Relaxed structures: Mg4AsBr3Cl2

One point defect at a time was put into Mg4AsBr3Cl2: Mg vacancy (next to 2 As and 3 Br); Cl-on-Br antisite; Br-on-Cl antisite. The perfect cell has 30 atoms. Its lattice was held, and the atoms relaxed.

Mg4AsBr3Cl2 (P31m), relaxed in r2SCAN (VASP):
{"group": "P31m", "cell": {"a": 7.494, "c": 5.43}, "sites": [["As", "1a", 0, 0, 0.5], ["Br", "3c", 0, 0.3559, 0], ["Cl", "2b", "1/3", "2/3", 0.4999], ["Mg", "1a", 0, 0, 0], ["Mg", "3c", 0, 0.3363, 0.5001]]}

Mg4AsBr3Cl2 (P31m), relaxed in PBEsol (VASP):
{"group": "P31m", "cell": {"a": 7.498, "c": 5.405}, "sites": [["As", "1a", 0, 0, 0.5], ["Br", "3c", 0, 0.3558, 0], ["Cl", "2b", "1/3", "2/3", 0.4998], ["Mg", "1a", 0, 0, 0], ["Mg", "3c", 0, 0.3369, 0.5001]]}

A neutral Mg vacancy (next to 2 As and 3 Br) in Mg4AsBr3Cl2 (P31m), 30-atom cell, spin-polarized, relaxed in r2SCAN (VASP):
{"group": "R3m", "cell": {"a": 12.98, "c": 16.291}, "sites": [["As", "3a", 0, 0, 0.1587], ["As", "3a", 0, 0, 0.5004], ["As", "3a", 0, 0, 0.8409], ["Br", "9b", 0.2045, 0.4091, 0.6662], ["Br", "9b", 0.2192, 0.4384, 0.34], ["Br", "9b", 0.2197, 0.4393, 0.9936], ["Cl", "18c", 0.0046, 0.3348, 0.1664], ["Mg", "3a", 0, 0, 0.3413], ["Mg", "3a", 0, 0, 0.6594], ["Mg", "9b", 0.2194, 0.4389, 0.5108], ["Mg", "9b", 0.2202, 0.4404, 0.8216], ["Mg", "9b", 0.2211, 0.4422, 0.1682]]}

A neutral Mg vacancy (next to 2 As and 3 Br) in Mg4AsBr3Cl2 (P31m), 30-atom cell, spin-polarized, relaxed in PBEsol (VASP):
{"group": "R3m", "cell": {"a": 12.987, "c": 16.215}, "sites": [["As", "3a", 0, 0, 0.1594], ["As", "3a", 0, 0, 0.5002], ["As", "3a", 0, 0, 0.8404], ["Br", "9b", 0.2053, 0.4106, 0.6663], ["Br", "9b", 0.219, 0.4381, 0.3398], ["Br", "9b", 0.2194, 0.4387, 0.9937], ["Cl", "18c", 0.0044, 0.3348, 0.1664], ["Mg", "3a", 0, 0, 0.3398], ["Mg", "3a", 0, 0, 0.6606], ["Mg", "9b", 0.2194, 0.4389, 0.5099], ["Mg", "9b", 0.2201, 0.4402, 0.8228], ["Mg", "9b", 0.221, 0.442, 0.1679]]}

A neutral Cl-on-Br antisite in Mg4AsBr3Cl2 (P31m), 30-atom cell, relaxed in r2SCAN (VASP):
30
Lattice="-3.7469 -6.4898 5.4304 7.4937 0 5.4304 -3.7469 6.4898 5.4304" pbc="T T T"
Mg -0.001 0.002 0
Mg -1.255 2.175 2.595
Mg -1.264 -2.186 2.714
As 0.002 -0.003 2.709
Mg 2.525 0.002 2.714
Br -1.307 -2.319 5.434
Mg -0.014 0.024 5.429
Br 2.662 -0.027 5.434
Br -1.336 2.314 5.409
Cl -3.76 -2.176 8.095
Mg -1.258 -2.174 8.144
Mg -4.974 0.001 8.149
As -0.007 0.012 8.142
Mg 2.512 0.002 8.144
Cl -3.752 2.164 8.138
Mg -1.267 2.194 8.146
Cl 3.764 2.168 8.095
Cl 0.002 4.331 8.138
Mg 2.486 4.308 8.149
Cl 0.019 -4.321 8.2
Cl 3.733 -2.177 8.2
Mg 2.491 -4.314 8.276
Cl 2.483 -4.301 10.864
Br -1.344 -2.281 10.856
Br -4.817 0.017 10.861
Mg -0.023 0.04 10.861
Br 2.647 0.024 10.856
Br -1.34 2.321 10.879
Br 2.394 4.18 10.861
As 0 0 13.584

A neutral Cl-on-Br antisite in Mg4AsBr3Cl2 (P31m), 30-atom cell, relaxed in PBEsol (VASP):
30
Lattice="-3.749 -6.4935 5.4051 7.498 0 5.4051 -3.749 6.4935 5.4051" pbc="T T T"
Mg -1.258 2.179 2.586
Mg -1.268 -2.191 2.702
As 0.003 -0.005 2.698
Mg 2.531 0.002 2.702
Br -1.292 -2.325 5.41
Mg -0.013 0.022 5.404
Br 2.66 -0.044 5.41
Br -1.336 2.314 5.376
Mg -3.748 6.492 5.405
Cl -3.761 -2.175 8.047
Cl 3.764 2.169 8.047
Mg -1.261 -2.18 8.107
Mg -4.97 0.001 8.11
As -0.008 0.014 8.106
Mg 2.518 0.002 8.107
Cl -3.752 2.166 8.099
Mg -1.27 2.2 8.108
Cl 0 4.332 8.099
Mg 2.485 4.304 8.11
Cl 0.017 -4.324 8.173
Mg 2.491 -4.315 8.23
Cl 3.737 -2.177 8.173
Cl 2.489 -4.312 10.812
Br -1.361 -2.269 10.805
Br -4.821 0.021 10.811
Mg -0.025 0.043 10.811
Br 2.646 0.044 10.805
Br -1.342 2.324 10.837
Br 2.392 4.185 10.811
As 0.003 -0.004 13.519

A neutral Br-on-Cl antisite in Mg4AsBr3Cl2 (P31m), 30-atom cell, relaxed in r2SCAN (VASP):
{"group": "R3", "cell": {"a": 12.98, "c": 16.291}, "sites": [["As", "9b", 0.0002, 0.3354, 0.1667], ["Br", "3a", 0, 0, 0.1682], ["Br", "9b", 0.2105, 0.7648, 0.0007], ["Br", "9b", 0.2116, 0.7631, 0.6666], ["Br", "9b", 0.2127, 0.1172, 0.6661], ["Cl", "3a", 0, 0, 0.4972], ["Cl", "3a", 0, 0, 0.8347], ["Cl", "9b", 0.0006, 0.665, 0.1666], ["Mg", "9b", 0.0005, 0.3345, 0.3333], ["Mg", "9b", 0.2159, 0.7795, 0.8332], ["Mg", "9b", 0.2207, 0.1121, 0.8336], ["Mg", "9b", 0.2208, 0.1114, 0.4998]]}

A neutral Br-on-Cl antisite in Mg4AsBr3Cl2 (P31m), 30-atom cell, relaxed in PBEsol (VASP):
{"group": "R3", "cell": {"a": 12.987, "c": 16.215}, "sites": [["As", "9b", 0.0003, 0.3356, 0.1667], ["Br", "3a", 0, 0, 0.1687], ["Br", "9b", 0.2099, 0.7651, 0.0006], ["Br", "9b", 0.2113, 0.7629, 0.6667], ["Br", "9b", 0.2121, 0.1166, 0.6661], ["Cl", "3a", 0, 0, 0.4965], ["Cl", "3a", 0, 0, 0.8351], ["Cl", "9b", 0.0008, 0.6648, 0.1666], ["Mg", "9b", 0.0005, 0.3348, 0.3333], ["Mg", "9b", 0.2156, 0.7792, 0.8332], ["Mg", "9b", 0.2204, 0.1123, 0.8335], ["Mg", "9b", 0.2205, 0.1116, 0.4998]]}
